Relaxed structures from a DFT study of gaseous Ta(O)Me2; name: dimethyloxotantalum

They can include metastable forms and fragments. An ion may have rearranged or come apart. Learned potentials proposed many of the starting structures.

The neutral form of Ta(O)Me2 (2 C, 6 H, 1 O and 1 Ta atoms, doublet), relaxed in ωB97X-D3(BJ):
10
pbc="F F F"
Ta 0.853 -0.078 0.246
O 2.197 0.382 -0.702
C -0.297 1.661 0.783
H -0.036 1.868 1.837
H -1.377 1.479 0.749
H -0.072 2.56 0.208
C -0.183 -1.722 -0.685
H -1.273 -1.626 -0.611
H 0.103 -2.615 -0.101
H 0.085 -1.91 -1.725

The cation of Ta(O)Me2 (2 C, 6 H, 1 O and 1 Ta atoms, charge +1, singlet), relaxed in ωB97X-D3(BJ):
10
pbc="F F F"
Ta 0.779 -0.324 0.795
O 2.178 0.08 -0.032
C -0.293 1.465 0.653
H 0.25 2.215 1.247
H -1.308 1.341 1.046
H -0.336 1.836 -0.374
C -0.201 -1.484 -0.641
H -1.215 -1.738 -0.309
H 0.389 -2.403 -0.772
H -0.243 -0.987 -1.613

The anion of Ta(O)Me2 (2 C, 6 H, 1 O and 1 Ta atoms, charge -1, singlet), relaxed in ωB97X-D3(BJ):
10
pbc="F F F"
Ta 0.616 0.003 0.039
O 2.194 0.336 -0.608
C -0.332 1.818 0.828
H 0.091 1.799 1.856
H -1.423 1.817 0.926
H -0.014 2.748 0.347
C -0.212 -1.853 -0.786
H -1.299 -1.985 -0.748
H 0.233 -2.574 -0.066
H 0.147 -2.11 -1.788
